Relaxed structures from a DFT study of imidazole adsorbed on diamond(100)-(2×1), with one H on each dimer atom

They can include metastable forms and reference structures, such as a clean host or a free molecule. Learned potentials proposed many of the starting structures, and made any amorphous part.

A slab (C131H36N2), relaxed in r2SCAN+rVV10 with the first 64 atoms held:
169
Lattice="10.0616 0 0 0 10.0616 0 0 0 29" pbc="T T F"
H 0 0.053 5.001
H 2.515 0.054 5
H 5.031 0.055 5
H 7.546 0.054 5
H 0 2.539 5.028
H 2.516 2.54 5.028
H 5.031 2.541 5.029
H 7.546 2.54 5.028
H 0 5.085 5
H 2.516 5.085 5
H 5.031 5.085 5.001
H 7.546 5.085 5
H 0 7.57 5.028
H 2.517 7.57 5.029
H 5.031 7.57 5.028
H 7.545 7.57 5.029
C 0 0.473 6.012
C 2.515 0.473 6.011
C 5.031 0.474 6.012
C 7.546 0.473 6.011
C 0 2.096 6.029
C 2.515 2.097 6.029
C 5.031 2.097 6.03
C 7.546 2.097 6.029
C 0 5.504 6.012
C 2.515 5.504 6.012
C 5.031 5.504 6.012
C 7.546 5.504 6.012
C 0 7.127 6.03
C 2.516 7.127 6.03
C 5.031 7.127 6.029
C 7.546 7.127 6.03
C 1.258 0.11 6.818
C 3.773 0.11 6.818
C 6.288 0.11 6.818
C 8.804 0.11 6.818
C 1.258 2.446 6.843
C 3.773 2.446 6.844
C 6.289 2.446 6.844
C 8.804 2.446 6.843
C 1.258 5.141 6.818
C 3.773 5.141 6.819
C 6.288 5.141 6.819
C 8.804 5.141 6.818
C 1.258 7.477 6.843
C 3.774 7.477 6.843
C 6.288 7.477 6.843
C 8.804 7.477 6.843
C 1.258 3.808 7.638
C 3.773 3.808 7.638
C 6.289 3.808 7.638
C 8.804 3.808 7.638
C 1.258 8.839 7.638
C 3.773 8.839 7.638
C 6.288 8.839 7.638
C 8.804 8.839 7.638
C 1.258 1.258 7.823
C 3.773 1.258 7.823
C 6.288 1.258 7.823
C 8.804 1.258 7.823
C 1.258 6.289 7.823
C 3.773 6.289 7.824
C 6.288 6.289 7.824
C 8.804 6.289 7.823
C 0 3.808 8.563
C 2.516 3.808 8.563
C 5.031 3.808 8.563
C 7.546 3.808 8.563
C 0 8.839 8.563
C 2.516 8.839 8.563
C 5.031 8.839 8.564
C 7.546 8.839 8.563
C 0 1.261 8.675
C 2.515 1.261 8.675
C 5.031 1.261 8.675
C 7.546 1.261 8.675
C 0 6.292 8.674
C 2.515 6.292 8.675
C 5.031 6.292 8.675
C 7.546 6.292 8.675
C 0 2.555 9.456
C 2.516 2.555 9.457
C 5.031 2.556 9.457
C 7.546 2.555 9.457
C 0 7.587 9.456
C 2.515 7.587 9.457
C 5.03 7.587 9.457
C 7.546 7.587 9.456
C 0 0.008 9.569
C 2.515 0.008 9.569
C 5.031 0.008 9.569
C 7.546 0.008 9.569
C 0 5.039 9.568
C 2.515 5.039 9.568
C 5.031 5.039 9.569
C 7.546 5.039 9.568
C 1.258 2.558 10.308
C 3.773 2.559 10.309
C 6.289 2.558 10.309
C 8.804 2.558 10.308
C 1.258 7.588 10.307
C 3.773 7.589 10.309
C 6.288 7.589 10.308
C 8.804 7.589 10.307
C 1.258 0.009 10.495
C 3.773 0.009 10.495
C 6.289 0.009 10.495
C 8.804 0.009 10.494
C 1.258 5.039 10.493
C 3.773 5.039 10.494
C 6.288 5.039 10.494
C 8.804 5.039 10.493
C 1.258 1.371 11.29
C 3.773 1.371 11.29
C 6.288 1.371 11.29
C 8.804 1.371 11.29
C 1.258 3.707 11.312
C 3.772 3.707 11.314
C 6.289 3.707 11.314
C 8.805 3.707 11.312
C 1.258 6.401 11.287
C 3.772 6.401 11.289
C 6.288 6.401 11.289
C 8.804 6.401 11.286
C 1.258 8.737 11.313
C 3.773 8.737 11.314
C 6.288 8.738 11.313
C 8.804 8.737 11.313
C 0 1.724 12.102
C 2.515 1.723 12.103
C 5.031 1.722 12.103
C 7.547 1.722 12.102
C 0.001 3.347 12.119
C 2.515 3.346 12.122
C 5.031 3.345 12.12
C 7.547 3.346 12.12
C 0 6.748 12.1
C 2.515 6.749 12.104
C 5.031 6.751 12.102
C 7.547 6.75 12.101
C 0 8.371 12.118
C 2.515 8.372 12.12
C 5.031 8.374 12.12
C 7.546 8.373 12.118
H 0.001 1.283 13.106
H 2.515 1.282 13.106
H 5.03 1.282 13.106
H 7.546 1.282 13.106
H 0.004 3.772 13.126
H 2.509 3.769 13.132
H 5.029 3.764 13.132
H 7.55 3.767 13.131
H 0.001 6.296 13.095
H 2.51 6.304 13.104
H 5.029 6.309 13.105
H 7.552 6.305 13.101
H 0.002 8.794 13.129
H 2.515 8.795 13.131
H 5.03 8.794 13.131
H 7.545 8.796 13.13
H 1.517 7.69 15.438
N 1.054 5.61 15.548
C 0.793 6.896 15.531
N 9.519 7.136 15.63
H 9.07 8.035 15.595
H 9.807 3.918 15.7
C 9.894 4.992 15.66
C 8.887 5.919 15.706
H 7.817 5.833 15.788

A slab (C131H36N2), relaxed in r2SCAN+rVV10 with the first 64 atoms held:
169
Lattice="10.0616 0 0 0 10.0616 0 0 0 29" pbc="T T F"
H 0 0.053 5.001
H 2.515 0.054 5
H 5.031 0.055 5
H 7.546 0.054 5
H 0 2.539 5.028
H 2.516 2.54 5.028
H 5.031 2.541 5.029
H 7.546 2.54 5.028
H 0 5.085 5
H 2.516 5.085 5
H 5.031 5.085 5.001
H 7.546 5.085 5
H 0 7.57 5.028
H 2.517 7.57 5.029
H 5.031 7.57 5.028
H 7.545 7.57 5.029
C 0 0.473 6.012
C 2.515 0.473 6.011
C 5.031 0.474 6.012
C 7.546 0.473 6.011
C 0 2.096 6.029
C 2.515 2.097 6.029
C 5.031 2.097 6.03
C 7.546 2.097 6.029
C 0 5.504 6.012
C 2.515 5.504 6.012
C 5.031 5.504 6.012
C 7.546 5.504 6.012
C 0 7.127 6.03
C 2.516 7.127 6.03
C 5.031 7.127 6.029
C 7.546 7.127 6.03
C 1.258 0.11 6.818
C 3.773 0.11 6.818
C 6.288 0.11 6.818
C 8.804 0.11 6.818
C 1.258 2.446 6.843
C 3.773 2.446 6.844
C 6.289 2.446 6.844
C 8.804 2.446 6.843
C 1.258 5.141 6.818
C 3.773 5.141 6.819
C 6.288 5.141 6.819
C 8.804 5.141 6.818
C 1.258 7.477 6.843
C 3.774 7.477 6.843
C 6.288 7.477 6.843
C 8.804 7.477 6.843
C 1.258 3.808 7.638
C 3.773 3.808 7.638
C 6.289 3.808 7.638
C 8.804 3.808 7.638
C 1.258 8.839 7.638
C 3.773 8.839 7.638
C 6.288 8.839 7.638
C 8.804 8.839 7.638
C 1.258 1.258 7.823
C 3.773 1.258 7.823
C 6.288 1.258 7.823
C 8.804 1.258 7.823
C 1.258 6.289 7.823
C 3.773 6.289 7.824
C 6.288 6.289 7.824
C 8.804 6.289 7.823
C 0 3.809 8.563
C 2.515 3.809 8.563
C 5.031 3.808 8.563
C 7.546 3.809 8.563
C 0 8.839 8.563
C 2.515 8.839 8.563
C 5.031 8.839 8.563
C 7.546 8.839 8.563
C 0 1.261 8.675
C 2.515 1.261 8.675
C 5.031 1.261 8.675
C 7.546 1.261 8.675
C 0 6.292 8.675
C 2.515 6.292 8.675
C 5.031 6.292 8.675
C 7.546 6.292 8.675
C 0 2.556 9.456
C 2.515 2.556 9.456
C 5.031 2.556 9.456
C 7.546 2.556 9.457
C 0 7.587 9.457
C 2.515 7.587 9.457
C 5.031 7.587 9.457
C 7.546 7.587 9.457
C 0 0.008 9.568
C 2.515 0.008 9.568
C 5.031 0.008 9.568
C 7.546 0.008 9.569
C 0 5.039 9.569
C 2.515 5.039 9.569
C 5.031 5.039 9.569
C 7.546 5.039 9.569
C 1.257 2.558 10.307
C 3.773 2.558 10.307
C 6.288 2.558 10.308
C 8.804 2.558 10.308
C 1.258 7.59 10.308
C 3.773 7.589 10.308
C 6.288 7.589 10.309
C 8.804 7.589 10.309
C 1.258 0.009 10.493
C 3.773 0.009 10.493
C 6.288 0.009 10.494
C 8.804 0.009 10.494
C 1.258 5.04 10.495
C 3.773 5.04 10.494
C 6.288 5.04 10.495
C 8.804 5.04 10.495
C 1.257 1.371 11.287
C 3.772 1.371 11.287
C 6.289 1.37 11.289
C 8.805 1.371 11.289
C 1.257 3.706 11.313
C 3.773 3.706 11.312
C 6.289 3.707 11.313
C 8.804 3.706 11.313
C 1.258 6.402 11.289
C 3.773 6.402 11.289
C 6.289 6.402 11.29
C 8.804 6.402 11.29
C 1.258 8.738 11.312
C 3.773 8.738 11.312
C 6.289 8.738 11.313
C 8.805 8.738 11.313
C 0 1.719 12.105
C 2.514 1.718 12.101
C 5.03 1.72 12.101
C 7.547 1.72 12.103
C 0 3.341 12.12
C 2.515 3.341 12.117
C 5.03 3.343 12.118
C 7.547 3.343 12.12
C 0 6.754 12.103
C 2.515 6.754 12.102
C 5.031 6.753 12.102
C 7.546 6.753 12.103
C 0.001 8.377 12.121
C 2.515 8.377 12.119
C 5.03 8.376 12.119
C 7.547 8.376 12.12
H 0.005 1.283 13.108
H 2.511 1.27 13.097
H 5.028 1.274 13.102
H 7.55 1.28 13.105
H -0.001 3.76 13.132
H 2.514 3.764 13.128
H 5.032 3.768 13.129
H 7.548 3.763 13.131
H 0 6.312 13.105
H 2.515 6.313 13.105
H 5.031 6.313 13.105
H 7.547 6.312 13.105
H 0.002 8.801 13.13
H 2.515 8.802 13.127
H 5.028 8.797 13.13
H 7.548 8.796 13.131
H 3.934 2.605 15.517
H 1.461 3.177 15.533
H 4.331 0.102 15.642
C 3.358 0.562 15.629
N 1.16 1.066 15.618
N 3.196 1.924 15.585
C 1.86 2.176 15.575
C 2.087 0.053 15.653
H 1.787 9.08 15.695

A slab (C131H36N2), relaxed in r2SCAN+rVV10 with the first 64 atoms held:
169
Lattice="10.0616 0 0 0 10.0616 0 0 0 29" pbc="T T F"
H 0 0.053 5.001
H 2.515 0.054 5
H 5.031 0.055 5
H 7.546 0.054 5
H 0 2.539 5.028
H 2.516 2.54 5.028
H 5.031 2.541 5.029
H 7.546 2.54 5.028
H 0 5.085 5
H 2.516 5.085 5
H 5.031 5.085 5.001
H 7.546 5.085 5
H 0 7.57 5.028
H 2.517 7.57 5.029
H 5.031 7.57 5.028
H 7.545 7.57 5.029
C 0 0.473 6.012
C 2.515 0.473 6.011
C 5.031 0.474 6.012
C 7.546 0.473 6.011
C 0 2.096 6.029
C 2.515 2.097 6.029
C 5.031 2.097 6.03
C 7.546 2.097 6.029
C 0 5.504 6.012
C 2.515 5.504 6.012
C 5.031 5.504 6.012
C 7.546 5.504 6.012
C 0 7.127 6.03
C 2.516 7.127 6.03
C 5.031 7.127 6.029
C 7.546 7.127 6.03
C 1.258 0.11 6.818
C 3.773 0.11 6.818
C 6.288 0.11 6.818
C 8.804 0.11 6.818
C 1.258 2.446 6.843
C 3.773 2.446 6.844
C 6.289 2.446 6.844
C 8.804 2.446 6.843
C 1.258 5.141 6.818
C 3.773 5.141 6.819
C 6.288 5.141 6.819
C 8.804 5.141 6.818
C 1.258 7.477 6.843
C 3.774 7.477 6.843
C 6.288 7.477 6.843
C 8.804 7.477 6.843
C 1.258 3.808 7.638
C 3.773 3.808 7.638
C 6.289 3.808 7.638
C 8.804 3.808 7.638
C 1.258 8.839 7.638
C 3.773 8.839 7.638
C 6.288 8.839 7.638
C 8.804 8.839 7.638
C 1.258 1.258 7.823
C 3.773 1.258 7.823
C 6.288 1.258 7.823
C 8.804 1.258 7.823
C 1.258 6.289 7.823
C 3.773 6.289 7.824
C 6.288 6.289 7.824
C 8.804 6.289 7.823
C 0 3.809 8.563
C 2.515 3.809 8.563
C 5.031 3.809 8.563
C 7.546 3.809 8.563
C 0 8.839 8.563
C 2.515 8.839 8.563
C 5.031 8.839 8.564
C 7.546 8.839 8.563
C 0 1.261 8.675
C 2.515 1.261 8.675
C 5.031 1.261 8.675
C 7.546 1.261 8.675
C 0 6.292 8.675
C 2.515 6.292 8.675
C 5.031 6.292 8.675
C 7.546 6.292 8.675
C 0 2.556 9.456
C 2.515 2.556 9.456
C 5.031 2.555 9.456
C 7.546 2.555 9.457
C 0 7.587 9.457
C 2.515 7.587 9.457
C 5.031 7.587 9.457
C 7.546 7.587 9.457
C 0 0.009 9.569
C 2.515 0.008 9.569
C 5.031 0.008 9.569
C 7.546 0.008 9.569
C 0 5.039 9.568
C 2.515 5.039 9.568
C 5.031 5.039 9.569
C 7.546 5.039 9.569
C 1.257 2.559 10.307
C 3.773 2.559 10.307
C 6.289 2.558 10.308
C 8.804 2.559 10.308
C 1.257 7.589 10.308
C 3.773 7.589 10.308
C 6.288 7.589 10.309
C 8.804 7.589 10.309
C 1.258 0.009 10.495
C 3.773 0.009 10.495
C 6.288 0.009 10.495
C 8.804 0.009 10.495
C 1.257 5.04 10.493
C 3.773 5.04 10.493
C 6.289 5.04 10.494
C 8.804 5.04 10.494
C 1.257 1.372 11.289
C 3.773 1.372 11.289
C 6.289 1.371 11.29
C 8.804 1.372 11.289
C 1.257 3.708 11.311
C 3.773 3.708 11.31
C 6.289 3.708 11.313
C 8.805 3.707 11.313
C 1.257 6.402 11.288
C 3.772 6.401 11.289
C 6.288 6.401 11.29
C 8.805 6.401 11.29
C 1.257 8.737 11.314
C 3.773 8.737 11.314
C 6.289 8.737 11.314
C 8.804 8.737 11.314
C 0 1.724 12.103
C 2.515 1.726 12.101
C 5.03 1.723 12.101
C 7.546 1.723 12.103
C 0 3.348 12.121
C 2.516 3.349 12.117
C 5.03 3.346 12.118
C 7.547 3.345 12.119
C 0.001 6.75 12.105
C 2.515 6.75 12.102
C 5.03 6.751 12.103
C 7.546 6.751 12.103
C 0 8.373 12.12
C 2.515 8.373 12.12
C 5.03 8.374 12.12
C 7.546 8.374 12.12
H 0 1.279 13.104
H 2.513 1.281 13.104
H 5.032 1.279 13.104
H 7.547 1.281 13.105
H 0.004 3.773 13.128
H 2.516 3.779 13.121
H 5.026 3.77 13.127
H 7.549 3.767 13.13
H 0.005 6.306 13.106
H 2.512 6.304 13.101
H 5.027 6.308 13.105
H 7.548 6.311 13.105
H 0 8.792 13.132
H 2.514 8.792 13.132
H 5.031 8.793 13.132
H 7.547 8.793 13.132
H 0.913 2.489 15.451
C 1.649 3.273 15.539
N 1.407 4.564 15.541
H 3.415 2.107 15.631
N 2.979 3.014 15.649
C 3.629 4.221 15.717
C 2.638 5.163 15.654
H 2.74 6.236 15.684
H 4.7 4.29 15.809

A slab (C131H36N2), relaxed in r2SCAN+rVV10 with the first 64 atoms held:
169
Lattice="10.0616 0 0 0 10.0616 0 0 0 29" pbc="T T F"
H 0 0.053 5.001
H 2.515 0.054 5
H 5.031 0.055 5
H 7.546 0.054 5
H 0 2.539 5.028
H 2.516 2.54 5.028
H 5.031 2.541 5.029
H 7.546 2.54 5.028
H 0 5.085 5
H 2.516 5.085 5
H 5.031 5.085 5.001
H 7.546 5.085 5
H 0 7.57 5.028
H 2.517 7.57 5.029
H 5.031 7.57 5.028
H 7.545 7.57 5.029
C 0 0.473 6.012
C 2.515 0.473 6.011
C 5.031 0.474 6.012
C 7.546 0.473 6.011
C 0 2.096 6.029
C 2.515 2.097 6.029
C 5.031 2.097 6.03
C 7.546 2.097 6.029
C 0 5.504 6.012
C 2.515 5.504 6.012
C 5.031 5.504 6.012
C 7.546 5.504 6.012
C 0 7.127 6.03
C 2.516 7.127 6.03
C 5.031 7.127 6.029
C 7.546 7.127 6.03
C 1.258 0.11 6.818
C 3.773 0.11 6.818
C 6.288 0.11 6.818
C 8.804 0.11 6.818
C 1.258 2.446 6.843
C 3.773 2.446 6.844
C 6.289 2.446 6.844
C 8.804 2.446 6.843
C 1.258 5.141 6.818
C 3.773 5.141 6.819
C 6.288 5.141 6.819
C 8.804 5.141 6.818
C 1.258 7.477 6.843
C 3.774 7.477 6.843
C 6.288 7.477 6.843
C 8.804 7.477 6.843
C 1.258 3.808 7.638
C 3.773 3.808 7.638
C 6.289 3.808 7.638
C 8.804 3.808 7.638
C 1.258 8.839 7.638
C 3.773 8.839 7.638
C 6.288 8.839 7.638
C 8.804 8.839 7.638
C 1.258 1.258 7.823
C 3.773 1.258 7.823
C 6.288 1.258 7.823
C 8.804 1.258 7.823
C 1.258 6.289 7.823
C 3.773 6.289 7.824
C 6.288 6.289 7.824
C 8.804 6.289 7.823
C 0 3.808 8.563
C 2.515 3.808 8.563
C 5.031 3.808 8.563
C 7.546 3.808 8.563
C 0 8.84 8.563
C 2.515 8.839 8.563
C 5.031 8.84 8.563
C 7.546 8.84 8.563
C 0 1.261 8.675
C 2.515 1.261 8.675
C 5.031 1.261 8.675
C 7.546 1.261 8.675
C 0 6.292 8.675
C 2.515 6.292 8.675
C 5.031 6.292 8.675
C 7.546 6.292 8.675
C 0 2.556 9.457
C 2.516 2.556 9.457
C 5.031 2.556 9.457
C 7.546 2.556 9.457
C 0 7.587 9.456
C 2.515 7.587 9.456
C 5.031 7.587 9.456
C 7.546 7.587 9.456
C 0 0.008 9.569
C 2.515 0.008 9.569
C 5.031 0.008 9.569
C 7.546 0.008 9.569
C 0 5.039 9.568
C 2.515 5.039 9.568
C 5.031 5.039 9.568
C 7.546 5.039 9.568
C 1.258 2.558 10.308
C 3.773 2.559 10.308
C 6.288 2.559 10.308
C 8.804 2.558 10.309
C 1.258 7.589 10.308
C 3.773 7.588 10.307
C 6.289 7.589 10.307
C 8.804 7.589 10.307
C 1.258 0.009 10.494
C 3.773 0.009 10.495
C 6.288 0.009 10.495
C 8.804 0.009 10.494
C 1.258 5.039 10.493
C 3.773 5.039 10.494
C 6.289 5.039 10.493
C 8.804 5.039 10.493
C 1.258 1.371 11.29
C 3.773 1.371 11.29
C 6.288 1.372 11.29
C 8.803 1.371 11.29
C 1.258 3.707 11.313
C 3.774 3.707 11.313
C 6.288 3.707 11.313
C 8.803 3.707 11.314
C 1.258 6.401 11.288
C 3.773 6.401 11.287
C 6.288 6.401 11.286
C 8.804 6.401 11.287
C 1.258 8.738 11.313
C 3.773 8.737 11.313
C 6.288 8.737 11.313
C 8.804 8.738 11.313
C 0 1.722 12.103
C 2.516 1.722 12.103
C 5.031 1.723 12.103
C 7.546 1.723 12.103
C 0 3.345 12.119
C 2.516 3.345 12.119
C 5.031 3.346 12.122
C 7.545 3.346 12.121
C 5.032 6.749 12.101
C 7.546 6.75 12.099
C 0 6.751 12.101
C 2.516 6.75 12.101
C 0 8.374 12.119
C 2.516 8.373 12.119
C 5.031 8.371 12.118
C 7.546 8.373 12.118
H 0 1.282 13.105
H 2.516 1.282 13.106
H 5.031 1.285 13.107
H 7.545 1.284 13.106
H 0 3.764 13.131
H 2.518 3.766 13.13
H 5.036 3.764 13.133
H 7.539 3.763 13.133
H 0 6.308 13.103
H 2.52 6.308 13.102
H 5.031 6.301 13.098
H 7.542 6.302 13.098
H 0 8.795 13.131
H 2.516 8.794 13.13
H 5.028 8.794 13.129
H 7.547 8.795 13.13
H 3.368 4.751 15.567
N 5.497 4.99 15.574
C 4.199 5.437 15.59
C 6.239 6.074 15.607
H 7.317 6.107 15.614
C 4.161 6.806 15.633
N 5.475 7.199 15.649
H 3.352 7.515 15.646
H 5.81 8.148 15.648
